Relaxed structures: amorphous SiO2/HfO2 with an oxide layer of 50% Pb and 50% Zr

Each slab has the added oxide between SiO2 below and HfO2 above. Learned potentials melted, quenched and relaxed it. DFT then relaxed only its middle, for up to 12 steps.

A slab (Hf24O108Pb4Si24Zr4), relaxed in r2SCAN:
164
Lattice="10.5 0 0 0 10.5 0 0 0 30" pbc="T T F"
O 5.676 0.878 5.442
O 5.989 3.707 5.574
O 4.788 8.552 5.658
O 7.83 5.786 5.85
O 5.156 6.067 6.205
Si 5.959 2.256 6.325
O -0.001 6.681 6.297
O 2.629 6.923 6.337
Si 5.198 10.013 6.261
Si 6.423 5.077 6.351
Si 4.192 7.309 6.564
O 2.158 2.069 6.719
O 1.403 4.589 6.714
Si 8.938 6.659 6.705
O 8.448 8.192 6.698
O 8.978 0.225 6.933
O 7.445 2.252 6.948
O 3.774 10.405 6.931
Si 1.363 6.176 7.037
O 10.113 2.678 7.24
O 6.44 9.789 7.283
O 4.737 2.256 7.425
Si 1.163 3.161 7.401
Si 3.377 1.341 7.515
Si 8.837 1.728 7.545
Si 8.029 9.513 7.491
O 6.666 4.734 7.945
O 8.926 6.031 8.215
O 4.245 7.67 8.162
O 1.363 6.406 8.665
O 6.693 7.176 8.786
Si 7.486 5.762 8.899
O 2.813 1.052 9.012
O 1.645 3.34 8.956
O 8.263 9.516 9.101
O 8.643 1.626 9.153
Si 5.213 7.354 9.402
Si 8.761 0.251 10.008
Si 2.429 2.328 9.957
O 4.803 6.021 10.234
Si 1.208 6.645 10.232
O 7.838 5.219 10.343
O 10.333 10.445 10.295
O 3.842 2.922 10.44
O 1.409 8.255 10.394
O 5.234 8.559 10.522
O 2.356 5.81 10.994
O 10.35 6.26 11.044
Si 0.527 9.318 11.216
O 1.577 2.038 11.301
O 6.249 3.44 11.253
O 7.991 0.484 11.399
Si 3.847 5.95 11.56
Si 4.737 3.233 11.732
Si 7.326 4.568 11.713
Si 4.994 8.621 12.14
O 9.894 8.569 12.109
O 1.495 10.078 12.243
O 4.107 4.585 12.403
O 4.027 7.308 12.442
O 8.461 3.696 12.491
Si 10.169 7 12.516
Si 1.375 1.133 12.636
O 6.622 5.68 12.608
O 4.236 9.994 12.563
Zr 8.491 1.742 12.835
O 4.859 2.042 12.803
O 6.281 8.468 13.105
O 10.422 1.459 13.274
O 8.957 6.509 13.43
O 1.025 6.824 13.355
Si 4.132 0.797 13.539
O 2.576 1.299 13.706
Zr 7.125 6.938 14.072
Pb 1.349 4.759 14.196
O 7.749 1.359 14.57
O 4.796 0.526 14.956
Pb 2.483 8.134 14.96
O 2.906 5.87 15.116
O 6.154 5.741 15.287
Pb 8.717 4.011 15.766
O 10.406 5.619 15.874
Pb 9.578 0.592 16.119
O 8.319 7.438 16.08
Zr 6.278 0.935 16.251
Hf 4.499 5.556 16.286
O 0.027 2.741 16.428
Si 9.874 7.006 16.452
O 4.092 7.731 16.499
O 0.49 8.197 16.467
O 4.373 3.601 16.714
O 7.365 9.897 16.683
O 7.732 2.221 17.034
O 5.313 1.138 18.008
O 5.221 6.198 18.075
O 9.636 6.925 18.106
Hf 7.7 8.307 18.06
Zr 0.629 3.189 18.298
O 2.35 4.309 18.335
O 9.225 4.338 18.304
O 2.219 6.928 18.392
O 2.427 9.459 18.398
O 9.369 9.463 18.38
Hf 4.032 7.98 18.492
Hf 4.017 2.929 18.59
O 5.849 8.962 18.553
O 2.097 1.782 18.664
Hf 0.738 8.281 18.683
O 5.953 3.737 18.83
Hf 7.791 2.945 18.916
O 9.758 1.842 19.117
O 7.504 6.718 19.482
Hf 5.746 0.125 19.84
Hf 2.526 0.277 19.934
Hf 5.79 5.498 19.88
Hf 2.319 5.611 19.935
Hf 9.328 5.698 19.882
Hf 9.166 0.169 20.009
O 7.409 1.356 20.026
O 4.176 1.458 20.165
O 4.088 6.74 20.19
O 0.496 6.923 20.224
O 3.978 4.212 20.334
O 0.529 4.292 20.28
O 0.603 9.764 20.316
O 4.066 9.434 20.368
O 7.586 9.405 20.358
O 7.727 4.349 20.467
O 2.32 0.159 22.044
O 5.82 0.163 22.045
O 9.313 0.164 22.046
O 2.321 5.409 22.044
O 5.819 5.412 22.043
O 9.312 5.413 22.044
O 2.325 2.883 22.236
O 5.825 2.886 22.241
O 9.325 2.888 22.241
O 2.326 8.134 22.237
O 5.826 8.136 22.242
O 9.324 8.138 22.241
Hf 0.575 4 22.528
Hf 4.075 4.001 22.528
Hf 7.573 4.003 22.531
Hf 0.575 9.25 22.529
Hf 4.076 9.25 22.529
Hf 7.574 9.253 22.533
Hf 2.325 1.414 23.628
Hf 5.825 1.415 23.631
Hf 9.324 1.417 23.63
Hf 2.325 6.663 23.626
Hf 5.825 6.663 23.63
Hf 9.324 6.666 23.629
O 0.572 0.121 23.998
O 4.075 0.12 24.001
O 7.57 0.124 24.005
O 0.572 5.371 23.996
O 4.074 5.37 24
O 7.57 5.373 24.003
O 0.577 2.562 24.054
O 4.073 2.562 24.055
O 7.576 2.565 24.056
O 0.577 7.811 24.054
O 4.074 7.812 24.055
O 7.576 7.815 24.057

A slab (Hf24O108Pb4Si24Zr4), relaxed in r2SCAN:
164
Lattice="10.5 0 0 0 10.5 0 0 0 29" pbc="T T F"
O 1.223 1.496 5.083
O 0.797 4.043 5.076
O 8.543 4.627 5.052
O 10.306 6.548 5.074
O 5.775 4.204 5.312
O 3.434 2.932 5.367
O 0.224 9.252 5.411
Si 10.056 5 5.556
Si 1.808 2.898 5.692
Si 1.114 0.074 5.864
Si 7.151 4.893 5.876
O 6.842 6.506 5.908
O 2.092 7.518 5.904
O 2.669 10.062 5.917
Si 0.482 7.724 5.956
O 4.549 8.046 6.214
Si 4.738 3.371 6.27
Si 3.081 8.616 6.551
Si 5.918 7.465 6.845
O 5.706 2.26 7.04
O 0.391 0.531 7.232
O 10.038 4.964 7.187
O 1.788 3.089 7.329
O 7.397 4.171 7.322
O 6.677 8.809 7.327
O 8.363 1.619 7.417
O 4.088 4.281 7.466
O 0.072 7.45 7.531
Si 7.131 2.637 7.807
Si 9.507 0.617 8.04
O 5.611 6.534 8.137
O 2.691 8.867 8.117
O 8.942 9.605 8.144
Si 2.647 4.184 8.201
O 1.87 5.605 8.191
Si 0.286 5.98 8.212
Si 7.537 9.067 8.672
O 4.139 0.344 9.388
O 6.843 2.413 9.375
O 9.846 1.245 9.47
O 3.007 3.312 9.508
O 7.573 7.666 9.524
Si 2.917 9.82 9.458
Si 6.205 6.666 9.644
O 6.869 10.208 9.625
O 10.152 5.786 9.695
O 1.847 0.369 10.171
Si 6.688 1.137 10.383
O 6.582 5.351 10.409
O 5.186 7.659 10.44
Zr 3.502 1.853 10.754
O 9.401 3.456 10.821
O 2.902 8.815 10.841
Si 9.437 1.832 10.886
Si 10.335 4.763 10.943
O 1.365 4.304 11.087
O 10.43 8.754 11.223
O 3.138 6.255 11.28
O 8.001 1.249 11.353
O 5.445 1.449 11.354
Si 3.912 7.648 11.412
O 3.845 3.798 11.919
Si 2.652 4.861 11.941
O 0 1.278 11.971
Pb 8.49 7.722 11.958
Zr 1.075 9.966 11.983
O 10.006 5.574 12.338
Pb 6.192 4.361 12.367
O 2.811 1.239 12.664
O 4.286 7.996 12.944
O 6.483 6.542 13.038
O 6.673 9.155 13.216
O 1.968 5.242 13.375
Si 0.382 5.004 13.676
Si 5.768 7.844 13.675
O 0.078 3.449 13.751
O 0.111 9.93 13.875
O 8.218 1.719 14.043
Si 3.522 1.524 14.137
Hf 10.168 1.547 14.057
Zr 6.602 0.437 14.243
O 4.566 0.332 14.428
O 4.425 2.87 14.399
O 10.365 5.814 14.95
O 2.175 1.6 15.144
O 5.702 7.768 15.293
O 7.762 10.142 15.58
O 6.372 5.012 15.764
O 10.078 1.04 15.939
Zr 9.689 9.231 15.919
O 6.389 1.771 16.068
Hf 5.301 3.385 16.173
O 8.576 7.551 16.207
O 0.971 3.605 16.498
Si 2.017 2.387 16.608
Hf 6.734 6.71 16.614
Hf 8.295 1.419 16.75
Hf 10.176 5.054 16.762
O 3.505 2.947 16.966
O 0.822 9.182 16.966
O 8.787 3.418 17.06
O 8.982 10.177 17.726
O 0.905 6.076 17.841
O 1.579 1.437 17.911
O 8.42 5.649 18.084
O 5.283 6.458 18.12
O 5.826 3.629 18.282
O 7.881 1.723 18.753
Hf 1.014 9.89 18.796
Hf 8.356 3.662 19.026
Pb 4.674 1.489 19.149
O 7.342 8.444 19.165
O 2.34 8.493 19.23
O 10.228 3.294 19.434
Hf 4.875 4.958 19.42
O 10.138 8.3 19.469
Hf 1.329 6.806 19.595
Hf 8.559 6.972 19.649
Pb 4.803 8.383 19.64
Hf 8.279 10.294 19.569
O 3.263 3.357 19.71
Hf 1.531 2.402 19.804
O 10.204 0.426 20.121
O 2.609 0.572 20.058
O 3.134 5.943 20.102
O 6.455 0.199 20.235
O 6.746 5.409 20.171
O 10.102 5.788 20.247
O 1.313 1.805 21.785
O 4.819 1.801 21.78
O 8.325 1.801 21.78
O 1.323 7.057 21.794
O 4.829 7.056 21.785
O 8.323 7.054 21.789
O 1.32 4.531 21.983
O 4.823 4.528 21.971
O 8.323 4.526 21.98
O 1.318 9.776 21.986
O 4.819 9.776 21.979
O 8.323 9.773 21.981
Hf 3.069 0.393 22.268
Hf 6.572 0.39 22.263
Hf 10.069 0.393 22.269
Hf 3.074 5.647 22.27
Hf 6.573 5.645 22.268
Hf 10.07 5.646 22.276
Hf 1.319 3.058 23.37
Hf 4.821 3.058 23.362
Hf 8.32 3.054 23.366
Hf 1.32 8.309 23.379
Hf 4.822 8.307 23.372
Hf 8.321 8.306 23.376
O 3.069 1.766 23.736
O 6.572 1.762 23.732
O 10.067 1.763 23.743
O 3.079 7.015 23.744
O 6.572 7.012 23.745
O 3.074 4.206 23.792
O 6.568 4.204 23.792
O 10.069 4.205 23.8
O 10.07 7.014 23.751
O 3.07 9.458 23.8
O 6.57 9.456 23.796
O 10.069 9.457 23.804

A slab (Hf24O108Pb4Si24Zr4), relaxed in r2SCAN:
164
Lattice="10.5 0 0 0 10.5 0 0 0 30" pbc="T T F"
O 5.078 5.465 5.539
O 4.267 8.167 5.485
O 4.216 2.88 5.614
O 3.462 0.288 5.728
O 9.48 2.924 5.925
O 1.594 2.156 6.007
O 6.843 3.628 5.978
O 1.657 8.867 6.124
Si 5.261 3.991 6.239
Si 5.203 6.975 6.164
Si 3.259 9.254 6.235
Si 3.172 1.799 6.285
O 6.788 7.422 6.267
O 10.28 0.239 6.361
O 8.656 5.58 6.448
O 9.494 8.159 6.496
Si 0.085 1.847 6.557
Si 8.335 3.964 6.552
Si 0.212 9.227 6.848
Si 8.275 7.118 6.928
O 4.516 6.729 7.604
O 3.715 9.208 7.806
O 3.427 1.845 7.895
O 4.916 3.97 7.851
O 8.313 3.641 8.133
O 0.013 2.103 8.158
O 8.092 7.309 8.549
O 0.502 9.185 8.466
Si 3.869 7.798 8.604
Si 4.4 2.756 8.824
Si 9.313 2.744 9.026
O 2.362 7.375 9.032
O 5.733 1.923 9.219
O 8.377 1.487 9.468
Si 1.03 8.12 9.565
O 10.359 7.039 9.835
O 4.842 7.812 9.892
Si 8.749 7.084 10.033
O 3.572 3.397 10.069
Si 6.983 1.859 10.211
O 9.747 3.54 10.363
O 8.276 5.692 10.711
O 7.155 3.339 10.861
O 1.395 8.897 10.926
O 8.33 8.2 11.145
Si 8.491 4.192 11.224
O 4.654 5.457 11.242
O 6.876 0.732 11.324
Si 4.769 7.079 11.345
Si 3.628 4.215 11.502
O 2.34 5.071 12.063
O 3.579 7.865 12.097
O 6.115 7.261 12.174
Si 2.155 8.589 12.336
O 4.659 0.24 12.553
O 3.879 3.035 12.589
Si 7.483 8.008 12.556
Si 6.251 0.335 12.759
Pb 9.577 1.432 12.787
O 8.806 3.921 12.78
O 1.362 7.37 13.113
O 7.089 9.479 13.141
O 2.078 10.01 13.107
Zr 3.142 1.275 13.34
O 1.132 2.306 13.332
Si 1.97 5.882 13.444
O 8.24 7.177 13.713
O 6.658 1.435 13.868
O 0.737 4.989 14.043
Si 1.014 3.449 14.509
Pb 8.201 5.013 14.608
O 3.12 5.925 14.602
O 9.662 0.748 14.921
Pb 10.107 8.811 14.943
O 5.792 3.868 15.011
O 4.179 8.602 14.972
O 3.985 0.88 15.106
O 2.413 3.274 15.279
O 10.145 3.224 15.366
Hf 6.156 1.946 15.749
Zr 4.063 4.325 15.848
Si 4.466 9.965 15.775
Si 9.526 1.855 16.081
O 1.199 7.769 16.075
O 6.019 10.318 16.132
O 7.978 2.292 16.412
Zr 3.029 7.598 16.398
Pb 6.998 8.176 16.663
O 8.965 9.193 16.922
O 4.655 2.676 16.996
O 4.138 5.943 17.032
O 3.683 9.54 17.141
O 10.294 1.646 17.466
O 2.818 7.638 18.706
O 5.503 0.722 18.826
O 0.165 4.369 18.84
O 8.031 7.591 18.819
O 5.379 7.849 18.78
O 2.975 0.853 18.948
O 2.952 4.234 18.864
O 5.449 4.324 18.9
O 8.168 4.32 18.865
O 0.059 7.623 18.885
Hf 9.305 9.321 18.929
O 8.377 0.719 19.011
Zr 9.397 2.636 19.044
Hf 4.312 2.532 19.085
Hf 4.25 5.976 19.169
Hf 4.247 9.618 19.173
Hf 9.501 5.961 19.354
O 0.501 9.767 19.995
O 0.46 2.364 20.317
Hf 1.604 4.239 20.334
Hf 1.556 7.753 20.285
Hf 1.716 0.799 20.446
Hf 6.879 0.758 20.378
Hf 6.808 4.269 20.4
Hf 6.745 7.779 20.426
O 5.72 2.491 20.587
O 0.458 5.999 20.745
O 5.674 6.057 20.659
O 5.689 9.534 20.677
O 8.223 2.557 20.83
O 2.948 6.038 20.787
O 2.943 9.442 20.805
O 8.246 9.362 20.776
O 2.982 2.57 20.863
O 8.207 6.002 20.893
O 1.815 0.757 22.509
O 7.065 0.754 22.509
O 1.815 4.255 22.51
O 7.062 4.256 22.511
O 1.815 7.756 22.508
O 7.065 7.752 22.508
O 4.343 0.756 22.71
O 9.595 0.753 22.709
O 4.343 4.259 22.709
O 9.593 4.25 22.71
O 4.344 7.756 22.707
O 9.593 7.753 22.706
Hf 3.232 2.507 22.993
Hf 8.482 2.501 22.994
Hf 3.231 6.008 22.994
Hf 8.482 6.002 22.993
Hf 3.232 9.505 22.994
Hf 8.483 9.504 22.993
Hf 0.571 0.751 24.096
Hf 5.818 0.754 24.096
Hf 0.569 4.25 24.096
Hf 5.817 4.256 24.097
Hf 0.568 7.752 24.095
Hf 5.82 7.754 24.095
O 1.866 2.503 24.466
O 4.672 2.508 24.522
O 7.113 2.503 24.465
O 9.925 2.501 24.521
O 1.866 6.006 24.467
O 4.675 6.008 24.52
O 7.117 6.007 24.468
O 9.926 6.002 24.518
O 1.866 9.503 24.466
O 4.674 9.504 24.52
O 7.115 9.507 24.465
O 9.925 9.502 24.52

A slab (Hf24O108Pb4Si24Zr4), relaxed in r2SCAN:
164
Lattice="10.5 0 0 0 10.5 0 0 0 30" pbc="T T F"
O 6.141 0.869 5.492
O 4.824 8.987 5.613
O 6.362 3.542 5.719
O 5.346 5.989 5.671
O 8.602 1.873 5.779
O 3.577 0.885 6.113
Si 7.016 2.098 6.119
Si 4.957 0.007 6.221
O 10.083 3.88 6.242
O 0.947 1.643 6.253
O 1.465 5.712 6.347
O 9.335 6.486 6.303
Si 5.143 7.518 6.28
Si 9.977 2.309 6.588
Si 5.979 4.816 6.649
Si 10.425 5.354 6.799
O 6.708 7.78 6.761
Si 2.174 0.802 6.933
O 1.809 9.721 6.905
O 3.753 7.246 7.144
Si 7.979 6.825 7.179
O 7.331 5.355 7.368
Si 2.366 6.455 7.498
O 6.782 2.084 7.732
O 5.356 10.391 7.818
O 5.014 4.557 7.929
O 1.222 7.476 8.043
O 9.706 1.882 8.135
Si 1.21 9.049 8.253
O 10.347 5.186 8.414
O 2.41 1.189 8.529
O 8.545 7.534 8.498
O 10.334 9.829 8.528
Si 6.513 0.741 8.589
O 2.702 5.34 8.625
O 7.905 10.429 8.608
Si 9.359 0.531 8.969
Si 4.13 4.897 9.246
O 2.041 9.439 9.624
O 8.162 5.09 9.829
Si 9.793 4.877 9.895
O 4.87 6.291 9.857
Si 8.381 6.736 9.949
Si 2.361 0.498 10.012
O 5.96 1.041 10.057
O 5.236 8.983 10.344
O 3.973 3.816 10.409
O 9.336 1.001 10.496
O 10.255 3.541 10.639
O 9.917 6.439 10.581
Si 5.545 7.446 10.777
O 7.188 7.366 10.792
O 1.334 1.402 10.893
O 3.628 0.411 11.045
Si 5.224 10.46 11.04
Si 10.362 2.018 11.271
Si 3.449 4.092 11.992
O 2.179 5.045 11.971
Pb 1.421 7.131 12.1
O 5.032 7.353 12.295
O 5.947 0.153 12.444
O 3.249 2.668 12.711
O 4.765 4.763 12.728
O 9.893 1.945 12.791
Pb 7.223 2.352 12.813
O 1.131 10.176 13.127
Si 5.081 6.18 13.447
O 10.265 6.718 13.422
Zr 2.611 0.93 13.487
O 6.58 6.176 14.029
Zr 10.183 0.385 14.394
O 8.002 0.864 14.408
O 3.837 6.616 14.39
Pb 6.568 9.524 14.397
O 4.078 10.478 14.495
O 1.304 1.584 14.801
O 6.997 3.398 14.85
O 9.714 8.978 14.825
Si 10.319 7.448 14.862
O 1.455 7.615 15.193
Zr 7.734 5.313 15.473
Si 2.975 7.221 15.644
O 9.389 6.535 15.873
O 9.171 3.71 16.099
Si 4.114 10.158 16.129
Zr 7.972 2.144 16.159
O 3.8 8.531 16.166
Pb 0.97 3.405 16.313
O 5.698 0.102 16.497
O 9.644 0.991 16.492
O 6.357 5.713 16.732
O 2.825 6.037 16.723
O 2.939 0.533 16.763
O 7.567 2.115 18.181
O 0.984 2.062 18.386
O 0.796 4.748 18.436
O 8.077 4.753 18.539
O 4.383 9.807 18.534
O 0.92 9.996 18.471
O 7.931 10.093 18.48
Hf 9.755 0.586 18.605
O 4.441 1.897 18.564
O 0.847 7.263 18.558
O 8.014 7.288 18.568
Hf 6.073 0.511 18.71
Hf 6.374 6.041 18.689
Hf 2.506 6.064 18.682
O 4.456 6.878 18.694
Hf 2.679 0.589 18.755
Hf 9.674 5.955 18.948
O 2.871 4.369 19.756
O 5.976 4.388 19.825
Hf 7.901 3.286 19.939
Hf 0.928 3.323 19.968
Hf 4.418 8.439 20.046
Hf 4.435 3.121 20.092
Hf 0.918 8.625 20.06
Hf 7.935 8.659 20.051
O 9.588 1.935 20.218
O 9.686 9.73 20.245
O 2.674 9.665 20.286
O 6.146 9.675 20.255
O 9.702 4.446 20.369
O 2.608 1.921 20.491
O 6.251 1.885 20.467
O 2.618 7.15 20.484
O 6.247 7.18 20.503
O 9.678 7.188 20.544
O 0.919 8.305 22.15
O 4.414 8.308 22.15
O 7.921 8.306 22.147
O 0.92 3.056 22.155
O 4.413 3.058 22.153
O 7.921 3.055 22.152
O 0.923 0.529 22.344
O 4.421 0.533 22.344
O 7.923 0.531 22.346
O 0.924 5.778 22.346
O 4.421 5.782 22.345
O 7.923 5.78 22.339
Hf 2.671 1.65 22.637
Hf 6.173 1.648 22.636
Hf 9.674 1.647 22.637
Hf 2.672 6.899 22.636
Hf 6.174 6.897 22.631
Hf 9.674 6.897 22.633
Hf 0.923 4.312 23.739
Hf 4.422 4.315 23.736
Hf 7.924 4.314 23.732
Hf 0.922 9.561 23.735
Hf 4.421 9.564 23.734
Hf 7.923 9.56 23.733
O 2.671 3.022 24.109
O 6.171 3.023 24.104
O 9.673 3.02 24.108
O 2.67 8.272 24.105
O 6.172 8.271 24.099
O 9.671 8.269 24.102
O 2.673 0.214 24.163
O 6.172 0.212 24.162
O 9.673 0.21 24.164
O 2.675 5.465 24.166
O 6.175 5.463 24.16
O 9.671 5.463 24.162

A slab (Hf24O108Pb4Si24Zr4), relaxed in r2SCAN:
164
Lattice="10.5 0 0 0 10.5 0 0 0 30" pbc="T T F"
O 1.266 4.502 5.49
O 0.423 7.21 5.599
O 9.204 5.132 5.667
O 2.024 1.841 5.816
O 6.231 4.824 5.855
O 7.524 7.031 5.924
O 1.295 9.807 5.884
O 9.134 9.117 6.038
O 6.347 9.361 6.005
Si 0.225 5.643 6.055
O 3.734 3.728 6.199
Si 2.143 3.384 6.319
Si 7.704 5.474 6.262
Si 0.193 8.676 6.324
O 3.873 10.435 6.407
Si 2.305 0.413 6.549
Si 7.675 8.526 6.486
Si 4.957 4.532 6.884
Si 5.14 9.681 7.08
O 4.251 5.845 7.522
O 0.579 5.734 7.649
O 7.866 5.01 7.81
O 4.654 8.32 7.82
O 1.551 3.405 7.861
O 0.396 8.59 7.915
O 2.048 0.667 8.133
O 5.615 3.677 8.101
O 7.579 8.41 8.111
O 5.914 10.472 8.282
O 7.849 2.363 8.55
Si 7.139 3.821 8.63
Si 4.088 7.032 8.61
Si 1.022 4.642 8.773
O 2.556 7.418 8.96
Si 7.001 9.549 9.105
Si 1.189 8.236 9.263
O 8.256 10.493 9.451
Si 2.053 0.611 9.77
O 10.219 4.692 9.769
Si 7.715 1.442 9.873
O 2.228 4.86 9.877
O 4.839 7.021 10.033
O 0.149 7.368 10.15
O 1.665 9.556 10.071
O 3.492 1.247 10.249
O 7.186 4.223 10.18
O 6.189 1.267 10.422
O 6.686 8.75 10.486
O 0.998 1.449 10.693
Si 10.188 5.976 10.818
O 8.667 1.97 11.021
Si 5.245 8.254 11.042
Si 4.786 0.766 11.096
O 4.469 9.662 11.058
O 8.675 6.093 11.376
Si 2.167 4.835 11.535
Si 7.553 4.926 11.573
O 0.807 5.651 11.955
O 2.013 3.354 12.127
O 6.161 5.416 12.12
O 3.483 5.543 12.126
Si 1.18 1.962 12.254
O 5.085 7.65 12.525
O 4.972 1.306 12.601
Si 8.659 2.38 12.56
O 8.17 3.907 12.668
Si 4.865 6.049 12.818
O 10.201 2.221 12.985
O 1.864 0.96 13.286
O 7.62 1.432 13.403
Pb 8.395 9.396 13.849
Si 5.971 1.433 13.89
O 4.897 5.741 14.363
O 5.701 2.823 14.623
O 5.89 0.072 14.739
O 10.198 9.979 15.03
Zr 1.388 1.077 15.312
O 1.304 3.06 15.505
Zr 5.296 4.392 15.822
O 7.747 8.836 15.915
Pb 2.671 7.767 16.023
O 3.003 0.66 16.272
Pb 8.907 3.083 16.543
O 7.116 4.564 16.489
O 3.653 5.753 16.631
Zr 5.936 9.716 16.634
O 0.947 6.002 16.744
O 3.929 3.271 16.839
Hf 2.077 4.335 16.844
O 7.925 0.863 16.851
Zr 9.348 9.816 16.916
O 0.239 0.876 17.068
O 4.761 8.168 17.084
O 5.434 0.873 17.819
Pb 7.638 6.531 17.823
Hf 3.635 1.64 18.041
O 9.763 8.133 18.142
O 1.73 2.882 18.312
O 2.296 7.909 18.357
O 6.799 9.461 18.49
O 9.456 5.295 18.588
O 5.663 5.494 18.674
Hf 0.583 6.604 18.747
Hf 3.972 6.553 18.652
O 9.136 2.522 18.832
O 2.32 5.307 18.793
O 2.292 0.315 18.895
Hf 7.397 1.043 18.861
O 9.299 10.494 18.959
Hf 0.451 1.308 19.134
O 6.641 2.713 19.445
O 3.96 2.863 19.756
O 4.306 7.97 20.019
Hf 9.378 4.081 20.21
Hf 5.713 4.184 20.235
Hf 2.503 9.271 20.177
Hf 2.286 3.884 20.263
Hf 6.03 9.016 20.346
Hf 9.432 8.952 20.287
O 0.658 7.934 20.355
O 7.703 7.906 20.425
O 0.566 2.742 20.573
O 0.534 5.291 20.619
O 7.411 0.12 20.727
O 7.593 4.967 20.724
O 3.959 5.292 20.708
O 4.161 10.347 20.746
O 0.599 10.447 20.727
O 2.331 4.072 22.36
O 5.834 4.064 22.363
O 9.331 4.067 22.36
O 2.326 9.318 22.36
O 5.832 9.314 22.365
O 9.322 9.317 22.363
O 2.329 6.594 22.546
O 9.326 6.592 22.55
O 2.331 1.342 22.561
O 5.832 1.339 22.568
O 9.329 1.343 22.564
O 5.828 6.588 22.553
Hf 0.578 0.228 22.849
Hf 0.578 5.477 22.838
Hf 4.077 5.475 22.843
Hf 7.578 5.473 22.843
Hf 4.079 0.228 22.855
Hf 7.58 0.225 22.857
Hf 2.331 2.814 23.946
Hf 9.333 2.813 23.948
Hf 2.327 8.058 23.939
Hf 5.829 8.056 23.944
Hf 9.327 8.056 23.942
Hf 5.833 2.81 23.95
O 0.58 4.103 24.311
O 4.078 4.101 24.315
O 7.583 4.1 24.318
O 0.574 9.347 24.314
O 4.074 9.346 24.318
O 7.577 9.344 24.323
O 0.582 1.662 24.377
O 4.08 1.662 24.382
O 7.582 1.66 24.384
O 0.579 6.907 24.365
O 4.076 6.906 24.369
O 7.578 6.904 24.37

A slab (Hf24O108Pb4Si24Zr4), relaxed in r2SCAN:
164
Lattice="10.5 0 0 0 10.5 0 0 0 29" pbc="T T F"
O 4.432 2.27 5.236
O 1.666 3.479 5.353
O 6.175 0.134 5.521
O 9.395 3.806 5.58
O 7.003 2.709 5.653
O 8.606 9.774 5.904
Si 5.783 1.675 5.963
Si 3.135 2.977 5.969
O 7.207 5.324 6.196
O 6.801 7.912 6.178
O 0.163 8.031 6.227
Si 0.353 3.848 6.304
Si 7.929 3.869 6.306
Si 7.053 9.508 6.347
O 0.58 0.2 6.461
O 3.737 4.37 6.534
Si 10.016 9.482 6.644
O 2.503 6.864 6.68
O 0.433 5.36 6.921
O 2.725 1.775 6.974
Si 6.63 6.561 7.083
Si 0.928 6.899 7.134
Si 3.577 5.791 7.279
O 5.041 6.431 7.371
Si 1.262 1.297 7.464
O 0.365 2.667 7.451
O 5.627 1.62 7.597
O 8.175 3.65 7.893
O 6.676 9.743 7.92
O 9.646 9.429 8.212
O 7.392 6.573 8.527
Si 6.426 0.661 8.655
O 2.892 5.455 8.711
O 0.65 7.372 8.689
O 1.536 0.612 8.892
O 7.923 1.244 8.918
Si 7.899 2.848 9.268
Si 10.18 8.495 9.419
O 6.444 3.526 9.601
O 5.495 0.558 9.951
Si 8.071 6.507 9.991
O 8.802 7.966 10.143
Si 3.044 5.174 10.296
Si 1.6 0.066 10.394
O 9.296 5.584 10.545
O 0.555 9.335 10.498
O 2.126 3.864 10.596
O 8.71 2.897 10.676
O 3.136 10.132 10.723
O 4.528 4.773 10.828
Si 6.072 4.404 10.907
O 6.844 5.883 10.917
O 2.719 6.544 11.098
Si 4.407 0.593 11.172
O 1.25 1.359 11.315
O 3.788 2.064 11.454
Si 2.259 2.597 11.603
Pb 5.662 8.412 11.635
O 6.569 3.44 12.139
Si 8.179 2.979 12.24
Si 9.551 5.593 12.176
O 5.158 0.016 12.448
O 0.587 5.197 12.371
Si 2.813 6.965 12.687
O 8.806 4.329 12.88
O 9.111 6.89 12.992
O 1.952 3.074 13.117
O 1.44 7.73 13.057
O 4.168 7.712 13.081
O 8.57 1.752 13.173
O 2.818 5.514 13.498
O 6.745 8.346 13.52
Si 1.466 4.565 13.553
O 10.047 9.594 13.85
Si 0.892 8.716 14.232
Hf 8.529 8.282 14.377
O 2.054 9.78 14.41
Pb 5.688 1.406 14.576
Zr 9.214 0.987 15.044
O 0.915 4.593 15.051
O 7.848 10.08 15.209
Zr 5.554 8.418 15.253
O 4.548 10.103 15.359
O 0.32 7.845 15.512
Pb 9.129 4.828 15.616
O 7.963 2.38 15.775
O 7.493 7.395 15.842
Hf 2.639 0.359 15.909
O 0.688 1.32 15.858
O 3.782 2.049 15.874
Pb 3.338 4.897 15.858
O 4.218 7.185 15.89
O 5.83 8.786 17.436
O 2.38 8.982 17.36
O 9.498 3.586 17.53
O 9.302 0.991 17.626
O 5.871 1.056 17.642
O 2.337 3.54 17.636
O 5.821 3.569 17.564
O 9.41 6.235 17.564
O 2.336 6.292 17.606
O 9.317 8.751 17.64
Hf 0.573 7.661 17.709
O 2.431 1.029 17.841
O 5.837 6.318 17.844
Zr 0.599 2.277 17.914
Zr 7.582 2.327 17.85
Hf 4.097 7.54 17.946
Hf 7.601 7.561 17.932
Hf 4.178 2.363 17.98
Hf 5.858 10.197 19.136
Hf 2.305 4.934 19.205
Hf 5.883 4.886 19.195
Hf 9.424 4.944 19.183
Hf 2.355 10.097 19.237
Hf 9.318 10.15 19.153
O 7.666 3.797 19.304
O 0.648 9.003 19.284
O 4.101 3.826 19.418
O 4.109 9.04 19.353
O 7.534 9.036 19.369
O 0.604 3.757 19.46
O 0.603 6.345 19.546
O 0.57 1.036 19.591
O 4.174 1.079 19.638
O 7.608 1.055 19.6
O 4.008 6.334 19.631
O 7.707 6.311 19.614
O 2.36 5.169 21.293
O 5.859 5.172 21.291
O 9.369 5.171 21.293
O 2.361 10.419 21.292
O 5.863 10.423 21.292
O 9.369 10.419 21.293
O 2.361 2.448 21.488
O 9.358 2.448 21.49
O 5.858 2.45 21.485
O 2.357 7.697 21.492
O 5.857 7.699 21.488
O 9.355 7.697 21.491
Hf 0.61 1.335 21.776
Hf 4.109 1.336 21.776
Hf 7.607 1.338 21.777
Hf 0.607 6.585 21.779
Hf 4.106 6.587 21.777
Hf 7.606 6.586 21.779
Hf 2.361 3.921 22.877
Hf 5.858 3.922 22.876
Hf 9.361 3.921 22.877
Hf 2.358 9.172 22.878
Hf 5.858 9.172 22.877
Hf 9.358 9.171 22.878
O 7.609 5.215 23.248
O 4.108 10.467 23.248
O 7.61 10.466 23.247
O 0.61 2.775 23.3
O 4.11 2.775 23.302
O 7.606 2.776 23.301
O 0.611 5.216 23.252
O 4.108 5.217 23.25
O 0.606 8.025 23.302
O 4.109 8.027 23.303
O 7.604 8.025 23.305
O 0.61 10.465 23.25
